Relaxed structures from a DFT study of the Σ73 (830)[001] symmetric tilt grain boundary in fcc Rh

They can include metastable forms and reference structures, such as a clean host or a free molecule. Learned potentials proposed many of the starting structures, and made any amorphous part.

One form of the boundary (Rh230), relaxed in r2SCAN:
230
Lattice="7.6012 0 0 -1.9003 16.2363 0 0 0 26.2893" pbc="T T T"
Rh 0.95 9.487 0.039
Rh 4.751 9.486 0.04
Rh 0.951 3.511 0.148
Rh 4.75 3.51 0.154
Rh -0.949 13.698 0.517
Rh 2.849 13.706 0.491
Rh 2.849 7.704 0.647
Rh 6.653 7.709 0.648
Rh 2.85 1.716 0.825
Rh 6.651 1.714 0.825
Rh 0.912 11.928 1.196
Rh 4.789 11.929 1.195
Rh 0.949 5.94 1.302
Rh 4.751 5.936 1.304
Rh -0.949 16.165 1.519
Rh 2.848 16.145 1.557
Rh 2.852 10.127 1.833
Rh 2.85 4.179 1.933
Rh 6.651 4.179 1.936
Rh -0.951 10.152 1.868
Rh 0.946 14.365 2.287
Rh 4.754 14.363 2.294
Rh 0.943 8.374 2.449
Rh 4.757 8.373 2.449
Rh 0.951 2.407 2.539
Rh 4.75 2.39 2.55
Rh 2.85 12.555 2.843
Rh 2.85 6.594 3.087
Rh 6.651 6.597 3.09
Rh -0.949 12.586 3.083
Rh 2.856 0.598 3.269
Rh 6.645 0.597 3.268
Rh 0.95 4.805 3.749
Rh 4.751 4.801 3.749
Rh 0.959 10.797 3.666
Rh 4.743 10.796 3.668
Rh -0.949 15.154 3.928
Rh 2.848 15.033 4.064
Rh -0.949 9.031 4.29
Rh 2.85 9.018 4.269
Rh 2.851 3.037 4.375
Rh 6.65 3.04 4.372
Rh 0.952 7.206 4.78
Rh 4.749 7.205 4.778
Rh 0.949 1.294 4.875
Rh 4.751 1.257 4.869
Rh 1.387 13.042 4.864
Rh 4.31 13.041 4.864
Rh 2.856 5.511 5.693
Rh 6.645 5.512 5.691
Rh -0.951 13.583 5.763
Rh 0.949 3.647 6.043
Rh 4.752 3.628 6.039
Rh 0.973 9.492 6.003
Rh 4.729 9.49 6.002
Rh 0.973 15.537 6.043
Rh 4.727 15.536 6.035
Rh -0.95 11.132 6.537
Rh 2.851 11.291 6.494
Rh 0.947 0.947 7.172
Rh 4.755 0.943 7.18
Rh 0.949 6.85 7.203
Rh 4.752 6.853 7.203
Rh 0.971 13.005 7.36
Rh 4.73 13.003 7.361
Rh 2.85 2.802 7.643
Rh 6.653 2.806 7.648
Rh -0.95 8.704 7.713
Rh 2.85 8.718 7.717
Rh 2.851 14.767 7.982
Rh -0.951 14.792 8.058
Rh 0.953 4.536 8.376
Rh 4.749 4.535 8.37
Rh 0.957 10.534 8.367
Rh 4.744 10.532 8.367
Rh 2.849 0.32 8.749
Rh 6.652 0.325 8.762
Rh 2.851 6.316 8.903
Rh 6.651 6.301 8.915
Rh -0.95 12.311 9.064
Rh 2.85 12.316 9.075
Rh 0.952 2.114 9.459
Rh 4.749 2.111 9.459
Rh 0.949 8.096 9.543
Rh 4.752 8.096 9.543
Rh 0.958 14.103 9.786
Rh 4.743 14.1 9.78
Rh 2.852 3.891 10.104
Rh 6.65 3.888 10.105
Rh -0.95 9.853 10.186
Rh 2.85 9.864 10.178
Rh -0.947 15.874 10.51
Rh 2.847 15.871 10.496
Rh 4.748 5.674 10.749
Rh 0.953 5.675 10.75
Rh 0.94 11.628 10.846
Rh 4.761 11.63 10.847
Rh 2.849 1.429 11.205
Rh 6.653 1.433 11.209
Rh 2.851 7.43 11.365
Rh 6.651 7.426 11.365
Rh -0.948 13.41 11.532
Rh 2.849 13.409 11.526
Rh 0.949 3.225 11.865
Rh 4.752 3.226 11.867
Rh 0.95 9.19 11.999
Rh 4.751 9.191 11.998
Rh 4.752 15.19 12.238
Rh 0.949 15.201 12.261
Rh 6.651 4.995 12.537
Rh 2.851 4.985 12.553
Rh -0.949 10.96 12.635
Rh 2.849 10.964 12.628
Rh 0.949 0.763 12.939
Rh 4.751 0.754 12.922
Rh 4.751 6.75 13.183
Rh 0.95 6.751 13.184
Rh 0.951 12.726 13.299
Rh 4.75 12.725 13.292
Rh 2.852 2.53 13.636
Rh 6.65 2.538 13.661
Rh -0.952 8.528 13.792
Rh 2.852 8.532 13.792
Rh -0.95 14.522 13.969
Rh 2.85 14.52 13.969
Rh 0.912 4.307 14.339
Rh 4.789 4.308 14.34
Rh 0.95 10.3 14.449
Rh 4.752 10.296 14.447
Rh 2.852 0.091 14.702
Rh 6.65 0.072 14.664
Rh 2.849 6.11 14.977
Rh 6.652 6.084 15.013
Rh -0.95 12.058 15.081
Rh 2.851 12.057 15.078
Rh 0.947 1.874 15.439
Rh 4.755 1.871 15.431
Rh 0.944 7.863 15.594
Rh 4.758 7.862 15.594
Rh 0.951 13.846 15.695
Rh 4.75 13.83 15.684
Rh 2.851 3.682 15.987
Rh 6.65 3.65 16.227
Rh -0.95 9.639 16.234
Rh 2.851 9.642 16.232
Rh -0.944 15.639 16.413
Rh 2.844 15.638 16.414
Rh 0.958 5.441 16.813
Rh 4.742 5.439 16.811
Rh 0.95 11.435 16.894
Rh 4.751 11.431 16.894
Rh 6.65 1.082 17.073
Rh 2.853 1.203 17.209
Rh 2.851 7.219 17.413
Rh 6.65 7.205 17.435
Rh -0.949 13.197 17.517
Rh 2.85 13.199 17.52
Rh 0.952 9.031 17.923
Rh 4.749 9.031 17.925
Rh 1.391 3.195 18.009
Rh 4.314 3.195 18.009
Rh 4.752 14.942 18.019
Rh 0.95 14.98 18.014
Rh -0.944 10.724 18.835
Rh 2.845 10.726 18.838
Rh 6.652 2.653 18.908
Rh 0.972 6.746 19.147
Rh 4.728 6.744 19.147
Rh 0.974 0.7 19.18
Rh 4.728 0.699 19.188
Rh 0.949 12.608 19.184
Rh 4.752 12.59 19.188
Rh 2.85 4.945 19.639
Rh 6.651 5.104 19.682
Rh 0.949 9.384 20.348
Rh 4.752 9.386 20.348
Rh 0.946 15.294 20.324
Rh 4.754 15.289 20.317
Rh 0.971 3.234 20.506
Rh 4.729 3.231 20.504
Rh -0.952 13.431 20.793
Rh 2.851 13.435 20.788
Rh 2.85 7.518 20.862
Rh 6.651 7.532 20.858
Rh 2.85 1.469 21.127
Rh 6.652 1.444 21.203
Rh 0.957 5.704 21.512
Rh 4.744 5.702 21.511
Rh 0.952 11.701 21.515
Rh 4.748 11.7 21.521
Rh -0.951 15.912 21.906
Rh 2.852 15.916 21.894
Rh 2.85 9.92 22.048
Rh -0.95 9.935 22.06
Rh 2.851 3.921 22.22
Rh 6.651 3.926 22.209
Rh 0.951 14.125 22.603
Rh 4.749 14.122 22.604
Rh 0.949 8.141 22.687
Rh 4.752 8.14 22.687
Rh 0.958 2.136 22.925
Rh 4.743 2.134 22.93
Rh -0.949 12.348 23.25
Rh 2.849 12.345 23.249
Rh 2.851 6.372 23.322
Rh 6.651 6.383 23.33
Rh 2.854 0.365 23.64
Rh 6.648 0.363 23.654
Rh 0.953 10.563 23.893
Rh 4.747 10.561 23.895
Rh 0.94 4.607 23.991
Rh 4.761 4.608 23.99
Rh 2.852 14.808 24.349
Rh -0.952 14.803 24.353
Rh -0.95 8.81 24.51
Rh 2.85 8.806 24.51
Rh 2.852 2.828 24.671
Rh 6.649 2.827 24.676
Rh 0.948 13.01 25.011
Rh 4.752 13.011 25.01
Rh 0.95 7.045 25.143
Rh 4.751 7.046 25.143
Rh 0.949 1.046 25.382
Rh 4.752 1.035 25.406
Rh -0.95 11.241 25.681
Rh 2.85 11.251 25.698
Rh 2.852 5.272 25.772
Rh 6.65 5.276 25.78
Rh 0.95 15.482 26.067
Rh 4.752 15.473 26.084

One form of the boundary (Rh114), relaxed in r2SCAN:
114
Lattice="3.8006 0 0 -1.9003 16.2363 0 0 0 26.0918" pbc="T T T"
Rh 1.9 11.197 0.083
Rh 1.9 5.163 0.459
Rh 0 15.413 0.593
Rh 0 9.406 0.768
Rh 0 3.397 1.133
Rh 1.9 13.653 1.186
Rh 1.9 7.6 1.501
Rh 1.9 1.612 1.781
Rh 0 11.87 1.844
Rh 0 5.832 2.255
Rh 1.9 16.078 2.429
Rh 1.9 10.097 2.5
Rh 1.9 4.054 2.965
Rh 0 14.294 3.032
Rh 0 8.289 3.226
Rh 0 2.275 3.52
Rh 1.9 12.523 3.523
Rh 1.9 6.467 4.068
Rh 1.9 0.492 4.294
Rh 0 10.822 4.361
Rh 0 4.657 4.699
Rh 1.9 14.833 4.711
Rh 1.9 8.937 4.756
Rh 0 1.584 5.889
Rh 0 7.478 5.852
Rh 1.9 11.882 5.877
Rh 1.9 3.494 6.336
Rh 0 13.747 6.273
Rh 1.9 9.536 7.01
Rh 1.9 15.485 7.075
Rh 0 5.255 7.161
Rh 0 11.285 7.523
Rh 1.9 1.039 7.581
Rh 1.9 7.036 7.777
Rh 0 2.82 8.193
Rh 1.9 13.069 8.153
Rh 0 8.843 8.595
Rh 0 14.858 8.79
Rh 1.9 4.596 8.887
Rh 1.9 10.646 9.342
Rh 0 0.396 9.426
Rh 0 6.394 9.597
Rh 1.9 2.157 10.034
Rh 0 12.417 9.96
Rh 1.9 8.16 10.309
Rh 1.9 14.193 10.577
Rh 0 3.934 10.661
Rh 0 9.967 11.062
Rh 0 15.961 11.22
Rh 1.9 5.716 11.347
Rh 1.9 11.76 11.738
Rh 0 1.491 11.835
Rh 0 7.502 12.1
Rh 0 13.519 12.39
Rh 1.9 3.263 12.461
Rh 1.9 9.289 12.777
Rh 1.9 15.289 13.035
Rh 0 5.039 13.129
Rh 0 11.073 13.505
Rh 1.9 0.824 13.639
Rh 1.9 6.831 13.814
Rh 0 2.583 14.232
Rh 1.9 12.839 14.179
Rh 0 8.637 14.547
Rh 0 14.624 14.827
Rh 1.9 4.366 14.89
Rh 1.9 10.404 15.301
Rh 0 0.158 15.475
Rh 0 6.139 15.546
Rh 0 12.182 16.011
Rh 1.9 1.942 16.078
Rh 1.9 7.947 16.271
Rh 0 3.713 16.569
Rh 1.9 13.961 16.566
Rh 0 9.77 17.114
Rh 0 15.744 17.34
Rh 1.9 5.414 17.407
Rh 1.9 11.579 17.745
Rh 0 1.403 17.756
Rh 0 7.299 17.802
Rh 0 4.354 18.923
Rh 1.9 8.759 18.898
Rh 1.9 14.653 18.935
Rh 1.9 2.489 19.319
Rh 0 12.742 19.382
Rh 0 0.752 20.121
Rh 0 6.7 20.056
Rh 1.9 10.981 20.207
Rh 1.9 4.951 20.569
Rh 0 15.197 20.627
Rh 0 9.201 20.822
Rh 0 3.168 21.199
Rh 1.9 13.416 21.239
Rh 1.9 7.393 21.641
Rh 1.9 1.379 21.836
Rh 0 11.64 21.933
Rh 0 5.59 22.388
Rh 1.9 15.841 22.472
Rh 1.9 9.842 22.643
Rh 1.9 3.819 23.006
Rh 0 14.079 23.08
Rh 0 8.076 23.355
Rh 0 2.043 23.622
Rh 1.9 12.302 23.707
Rh 1.9 6.269 24.108
Rh 1.9 0.275 24.266
Rh 0 10.52 24.393
Rh 0 4.476 24.784
Rh 1.9 14.745 24.881
Rh 1.9 8.734 25.146
Rh 1.9 2.718 25.436
Rh 0 12.973 25.507
Rh 0 6.948 25.823
Rh 0 0.947 26.081

One form of the boundary (Rh114), relaxed in r2SCAN:
114
Lattice="3.8006 0 0 -1.9003 16.2363 0 0 0 26.0918" pbc="T T T"
Rh 0.95 9.608 0.038
Rh 0.95 3.64 0.135
Rh -0.95 13.832 0.526
Rh 2.85 7.841 0.653
Rh 2.85 1.847 0.811
Rh 0.95 12.051 1.212
Rh 0.95 6.073 1.297
Rh 0.95 0.041 1.564
Rh -0.95 10.273 1.839
Rh 2.85 4.297 1.913
Rh 0.95 14.511 2.276
Rh 0.95 8.512 2.447
Rh 0.95 2.526 2.531
Rh -0.95 12.713 2.986
Rh 2.85 6.738 3.083
Rh 2.85 0.723 3.278
Rh 0.95 4.949 3.72
Rh 0.95 10.936 3.68
Rh -0.95 15.152 4.097
Rh 2.85 3.165 4.349
Rh -0.95 9.156 4.292
Rh 0.95 13.372 4.712
Rh 0.95 7.365 4.797
Rh 0.95 1.416 4.862
Rh -0.95 11.611 5.538
Rh 2.85 5.627 5.601
Rh 0.95 3.762 5.996
Rh 0.95 9.7 5.984
Rh 0.95 15.595 6.021
Rh 0.95 0.82 7.117
Rh 0.95 6.717 7.163
Rh 0.95 12.777 7.174
Rh 2.85 2.705 7.513
Rh -0.95 8.612 7.58
Rh -0.95 14.586 7.806
Rh 0.95 4.406 8.35
Rh 0.95 10.395 8.352
Rh 2.85 0.172 8.647
Rh 2.85 6.178 8.841
Rh -0.95 12.173 8.908
Rh 0.95 1.981 9.373
Rh 0.95 7.961 9.444
Rh 0.95 13.951 9.618
Rh 2.85 3.753 10.029
Rh -0.95 9.732 10.092
Rh -0.95 15.719 10.372
Rh 0.95 5.537 10.687
Rh 0.95 11.517 10.74
Rh 2.85 1.289 11.105
Rh 2.85 7.296 11.28
Rh -0.95 13.283 11.414
Rh 0.95 3.081 11.79
Rh 0.95 9.067 11.884
Rh 0.95 15.067 12.142
Rh 2.85 4.857 12.458
Rh -0.95 10.837 12.529
Rh 0.95 0.618 12.819
Rh 0.95 6.628 13.084
Rh 0.95 12.596 13.181
Rh 2.85 2.404 13.572
Rh -0.95 8.395 13.699
Rh -0.95 14.389 13.856
Rh 0.95 4.185 14.258
Rh 0.95 10.163 14.342
Rh 0.95 16.196 14.61
Rh 2.85 5.963 14.885
Rh -0.95 11.939 14.959
Rh 0.95 1.726 15.322
Rh 0.95 7.724 15.493
Rh 0.95 13.71 15.577
Rh 2.85 3.523 16.032
Rh -0.95 9.499 16.129
Rh -0.95 15.513 16.324
Rh 0.95 5.3 16.726
Rh 0.95 11.288 16.766
Rh 2.85 1.084 17.143
Rh 2.85 7.081 17.338
Rh -0.95 13.071 17.395
Rh 0.95 2.864 17.758
Rh 0.95 8.872 17.843
Rh 0.95 14.82 17.908
Rh 2.85 4.626 18.584
Rh -0.95 10.609 18.647
Rh 0.95 6.536 19.03
Rh 0.95 12.474 19.042
Rh 0.95 0.641 19.067
Rh 0.95 3.459 20.22
Rh 0.95 9.52 20.208
Rh 0.95 15.416 20.163
Rh 2.85 7.625 20.626
Rh -0.95 13.531 20.559
Rh 2.85 1.65 20.852
Rh 0.95 5.841 21.398
Rh 0.95 11.83 21.396
Rh -0.95 16.064 21.693
Rh -0.95 10.058 21.887
Rh 2.85 4.063 21.954
Rh 0.95 14.255 22.419
Rh 0.95 8.275 22.49
Rh 0.95 2.285 22.664
Rh 2.85 6.504 23.137
Rh -0.95 12.483 23.075
Rh 2.85 0.517 23.418
Rh 0.95 10.699 23.732
Rh 0.95 4.719 23.785
Rh -0.95 14.947 24.151
Rh -0.95 8.94 24.326
Rh 2.85 2.954 24.46
Rh 0.95 13.155 24.836
Rh 0.95 7.169 24.93
Rh 0.95 1.169 25.188
Rh -0.95 11.379 25.504
Rh 2.85 5.399 25.575
Rh 0.95 15.619 25.865

One form of the boundary (Rh120), relaxed in r2SCAN:
120
Lattice="3.8006 0 0 -1.9003 16.2363 0 0 0 27.4216" pbc="T T T"
Rh 1.9 15.278 0.098
Rh 1.9 9.269 0.293
Rh 1.9 3.295 0.407
Rh 0 13.464 0.801
Rh 0 7.495 0.935
Rh 0 1.511 1.123
Rh 1.9 11.707 1.431
Rh 1.9 5.746 1.533
Rh 0 15.957 1.827
Rh 0 9.935 2.097
Rh 0 3.962 2.192
Rh 1.9 14.153 2.527
Rh 1.9 8.174 2.746
Rh 1.9 2.185 2.875
Rh 0 12.372 3.237
Rh 0 6.403 3.357
Rh 0 0.385 3.559
Rh 1.9 4.647 3.95
Rh 1.9 10.618 3.885
Rh 0 14.818 4.279
Rh 0 8.838 4.543
Rh 0 2.862 4.62
Rh 1.9 13.042 5.03
Rh 1.9 7.062 5.19
Rh 1.9 1.085 5.292
Rh 0 11.27 5.738
Rh 0 5.291 5.799
Rh 1.9 15.502 6.003
Rh 1.9 3.52 6.298
Rh 1.9 9.494 6.28
Rh 0 13.679 6.844
Rh 0 1.807 7.138
Rh 0 7.722 7.06
Rh 1.9 5.83 7.483
Rh 1.9 11.866 7.472
Rh 0 16.149 7.535
Rh 1.9 2.891 8.647
Rh 1.9 14.683 8.612
Rh 1.9 8.82 8.659
Rh 0 4.757 9.053
Rh 0 10.723 9.112
Rh 1.9 0.547 9.773
Rh 1.9 6.494 9.851
Rh 1.9 12.477 9.933
Rh 0 2.292 10.296
Rh 0 8.279 10.358
Rh 0 14.268 10.527
Rh 1.9 4.076 10.921
Rh 1.9 10.046 10.977
Rh 1.9 16.074 11.352
Rh 0 5.868 11.568
Rh 0 11.828 11.657
Rh 1.9 1.654 12.106
Rh 1.9 7.638 12.219
Rh 1.9 13.626 12.356
Rh 0 3.419 12.725
Rh 0 9.394 12.816
Rh 0 15.394 13.068
Rh 1.9 5.202 13.349
Rh 1.9 11.172 13.443
Rh 0 0.958 13.809
Rh 0 6.967 14.003
Rh 0 12.941 14.117
Rh 1.9 2.773 14.511
Rh 1.9 8.741 14.646
Rh 1.9 14.725 14.834
Rh 0 4.529 15.142
Rh 0 10.49 15.244
Rh 1.9 0.28 15.538
Rh 1.9 6.301 15.808
Rh 1.9 12.274 15.903
Rh 0 2.084 16.238
Rh 0 8.062 16.457
Rh 0 14.051 16.585
Rh 1.9 3.864 16.948
Rh 1.9 9.833 17.068
Rh 1.9 15.851 17.27
Rh 0 5.618 17.596
Rh 0 11.589 17.66
Rh 1.9 1.418 17.989
Rh 1.9 7.399 18.253
Rh 1.9 13.375 18.331
Rh 0 3.195 18.741
Rh 0 9.175 18.9
Rh 0 15.151 19.003
Rh 1.9 4.967 19.449
Rh 1.9 10.946 19.509
Rh 0 0.734 19.714
Rh 0 6.742 19.991
Rh 0 12.716 20.008
Rh 1.9 2.557 20.555
Rh 1.9 8.514 20.771
Rh 1.9 14.429 20.848
Rh 1.9 0.088 21.246
Rh 0 4.37 21.183
Rh 0 10.406 21.194
Rh 0 1.553 22.323
Rh 0 7.417 22.37
Rh 0 13.345 22.358
Rh 1.9 5.513 22.823
Rh 1.9 11.48 22.764
Rh 0 15.69 23.484
Rh 0 3.759 23.644
Rh 0 9.742 23.562
Rh 1.9 13.945 24.006
Rh 1.9 7.957 24.069
Rh 1.9 1.968 24.238
Rh 0 12.16 24.631
Rh 0 6.191 24.688
Rh 0 0.162 25.063
Rh 1.9 10.368 25.279
Rh 1.9 4.408 25.368
Rh 0 14.582 25.817
Rh 0 8.598 25.93
Rh 0 2.611 26.067
Rh 1.9 12.817 26.436
Rh 1.9 6.843 26.526
Rh 1.9 0.843 26.779
Rh 0 11.035 27.06
Rh 0 5.064 27.154

One form of the boundary (Rh116), relaxed in r2SCAN:
116
Lattice="3.8006 0 0 -1.9003 16.2363 0 0 0 26.5391" pbc="T T T"
Rh 1.9 11.743 0.156
Rh 1.9 5.67 0.455
Rh 0 15.933 0.641
Rh 0 9.952 0.815
Rh 0 3.877 1.113
Rh 1.9 14.17 1.304
Rh 1.9 8.157 1.508
Rh 1.9 2.115 1.795
Rh 0 12.402 1.937
Rh 0 6.344 2.189
Rh 0 0.364 2.45
Rh 1.9 10.636 2.56
Rh 1.9 4.544 2.882
Rh 0 14.827 3.106
Rh 0 8.84 3.243
Rh 0 2.775 3.615
Rh 1.9 13.057 3.767
Rh 1.9 7.059 3.91
Rh 1.9 1.007 4.307
Rh 0 11.286 4.397
Rh 0 5.228 4.61
Rh 1.9 15.477 4.847
Rh 1.9 9.51 4.895
Rh 1.9 3.405 5.434
Rh 0 13.725 5.648
Rh 0 7.786 5.78
Rh 0 1.6 6.065
Rh 1.9 5.87 6.135
Rh 1.9 11.839 6.075
Rh 0 4.414 7.199
Rh 1.9 8.943 7.242
Rh 1.9 14.862 7.249
Rh 1.9 0.514 7.735
Rh 0 10.804 7.657
Rh 1.9 6.583 8.342
Rh 1.9 12.54 8.447
Rh 0 2.248 8.543
Rh 0 8.323 8.868
Rh 0 14.324 8.963
Rh 1.9 4.052 9.122
Rh 1.9 10.117 9.518
Rh 1.9 16.077 9.599
Rh 0 5.854 9.909
Rh 0 11.913 10.161
Rh 1.9 1.617 10.281
Rh 1.9 7.675 10.671
Rh 1.9 13.678 10.824
Rh 0 3.408 10.952
Rh 0 9.452 11.302
Rh 0 15.437 11.448
Rh 1.9 5.172 11.64
Rh 1.9 11.24 11.932
Rh 0 0.971 12.079
Rh 0 6.964 12.362
Rh 0 13.018 12.607
Rh 1.9 2.736 12.747
Rh 1.9 8.789 13.052
Rh 1.9 14.787 13.256
Rh 0 4.493 13.426
Rh 0 10.566 13.724
Rh 1.9 0.304 13.91
Rh 1.9 6.284 14.085
Rh 1.9 12.359 14.383
Rh 0 2.067 14.573
Rh 0 8.079 14.778
Rh 0 14.122 15.065
Rh 1.9 3.834 15.207
Rh 1.9 9.893 15.458
Rh 1.9 15.872 15.719
Rh 0 5.601 15.829
Rh 0 11.693 16.152
Rh 1.9 1.409 16.375
Rh 1.9 7.396 16.512
Rh 1.9 13.461 16.884
Rh 0 3.179 17.037
Rh 0 9.177 17.179
Rh 0 15.229 17.576
Rh 1.9 4.951 17.666
Rh 1.9 11.008 17.879
Rh 0 0.759 18.117
Rh 0 6.727 18.165
Rh 0 12.831 18.704
Rh 1.9 2.512 18.918
Rh 1.9 8.45 19.049
Rh 0 4.398 19.345
Rh 1.9 14.636 19.335
Rh 0 10.366 19.405
Rh 0 1.374 20.519
Rh 0 7.294 20.511
Rh 1.9 11.822 20.469
Rh 1.9 5.432 20.926
Rh 0 15.722 21.005
Rh 0 9.653 21.611
Rh 0 3.696 21.716
Rh 1.9 13.988 21.812
Rh 1.9 7.913 22.137
Rh 1.9 1.912 22.232
Rh 0 12.184 22.392
Rh 0 6.119 22.787
Rh 0 0.159 22.869
Rh 1.9 10.382 23.178
Rh 1.9 4.324 23.43
Rh 0 14.62 23.551
Rh 0 8.561 23.94
Rh 0 2.558 24.093
Rh 1.9 12.828 24.221
Rh 1.9 6.784 24.571
Rh 1.9 0.799 24.718
Rh 0 11.065 24.91
Rh 0 4.996 25.202
Rh 1.9 15.265 25.349
Rh 1.9 9.272 25.631
Rh 1.9 3.219 25.877
Rh 0 13.5 26.017
Rh 0 7.447 26.322
Rh 0 1.449 26.525

One form of the boundary (Rh120), relaxed in r2SCAN:
120
Lattice="3.8006 0 0 -1.9003 16.2363 0 0 0 27.4217" pbc="T T T"
Rh 0.95 7.16 0.105
Rh 0.95 1.151 0.299
Rh -0.95 11.413 0.413
Rh 2.85 5.345 0.807
Rh 0.95 15.612 0.942
Rh 0.95 9.628 1.13
Rh 0.95 3.589 1.438
Rh -0.95 13.864 1.54
Rh 2.85 7.838 1.834
Rh 2.85 1.817 2.104
Rh 0.95 12.08 2.199
Rh 0.95 6.034 2.534
Rh 0.95 0.055 2.753
Rh -0.95 10.303 2.881
Rh 2.85 4.253 3.244
Rh 0.95 14.521 3.364
Rh 0.95 8.503 3.566
Rh 0.95 2.499 3.892
Rh -0.95 12.765 3.956
Rh 2.85 6.7 4.285
Rh 2.85 0.719 4.549
Rh 0.95 10.979 4.627
Rh 0.95 4.923 5.037
Rh -0.95 15.179 5.196
Rh -0.95 9.203 5.299
Rh 2.85 3.151 5.745
Rh 0.95 13.408 5.805
Rh 0.95 7.384 6.01
Rh 0.95 1.375 6.287
Rh -0.95 11.638 6.304
Rh 2.85 5.561 6.852
Rh 0.95 9.925 7.145
Rh 0.95 15.84 7.067
Rh 0.95 3.748 7.479
Rh 2.85 8.03 7.542
Rh -0.95 13.948 7.49
Rh 0.95 6.565 8.619
Rh 0.95 0.702 8.666
Rh -0.95 11.01 8.654
Rh 2.85 2.605 9.119
Rh 0.95 12.875 9.06
Rh -0.95 8.665 9.78
Rh 0.95 4.359 9.94
Rh -0.95 14.613 9.858
Rh 0.95 10.41 10.302
Rh 2.85 0.162 10.365
Rh 2.85 6.151 10.534
Rh -0.95 12.195 10.928
Rh 0.95 1.928 10.984
Rh 0.95 7.957 11.359
Rh 0.95 13.987 11.575
Rh 2.85 3.711 11.664
Rh -0.95 9.773 12.113
Rh -0.95 15.757 12.226
Rh 0.95 5.508 12.363
Rh 0.95 11.538 12.732
Rh 2.85 1.276 12.822
Rh 2.85 7.276 13.075
Rh 0.95 3.055 13.45
Rh -0.95 13.32 13.356
Rh 0.95 9.077 13.816
Rh 0.95 15.086 14.01
Rh 2.85 4.824 14.124
Rh -0.95 10.891 14.518
Rh 0.95 0.624 14.653
Rh 0.95 6.608 14.841
Rh 0.95 12.648 15.149
Rh 2.85 2.372 15.251
Rh -0.95 8.398 15.545
Rh -0.95 14.42 15.815
Rh 0.95 4.156 15.909
Rh 0.95 10.202 16.245
Rh 0.95 16.181 16.463
Rh 2.85 5.933 16.592
Rh -0.95 11.983 16.955
Rh 0.95 1.716 17.075
Rh 0.95 7.734 17.277
Rh 0.95 13.737 17.603
Rh 2.85 3.471 17.667
Rh -0.95 9.536 17.996
Rh 0.95 5.257 18.337
Rh -0.95 15.517 18.26
Rh 0.95 11.313 18.747
Rh 2.85 1.057 18.907
Rh 2.85 7.034 19.01
Rh 0.95 2.828 19.516
Rh -0.95 13.085 19.456
Rh 0.95 8.852 19.721
Rh 2.85 4.598 20.015
Rh 0.95 14.861 19.998
Rh -0.95 10.676 20.563
Rh 0.95 0.396 20.778
Rh 0.95 6.311 20.855
Rh 2.85 2.288 21.201
Rh 0.95 12.489 21.189
Rh -0.95 8.206 21.253
Rh 0.95 9.671 22.33
Rh 2.85 5.226 22.365
Rh 0.95 15.534 22.376
Rh 0.95 3.361 22.771
Rh -0.95 13.631 22.83
Rh 2.85 7.571 23.491
Rh 2.85 1.623 23.569
Rh 0.95 11.877 23.651
Rh 0.95 5.826 24.013
Rh -0.95 16.075 24.076
Rh -0.95 10.085 24.245
Rh 2.85 4.041 24.638
Rh 0.95 14.308 24.695
Rh 0.95 8.28 25.07
Rh 0.95 2.249 25.285
Rh -0.95 12.526 25.375
Rh 2.85 6.464 25.824
Rh 2.85 0.48 25.937
Rh 0.95 10.728 26.074
Rh 0.95 4.699 26.443
Rh -0.95 14.96 26.533
Rh -0.95 8.96 26.786
Rh 2.85 2.916 27.067
Rh 0.95 13.182 27.161
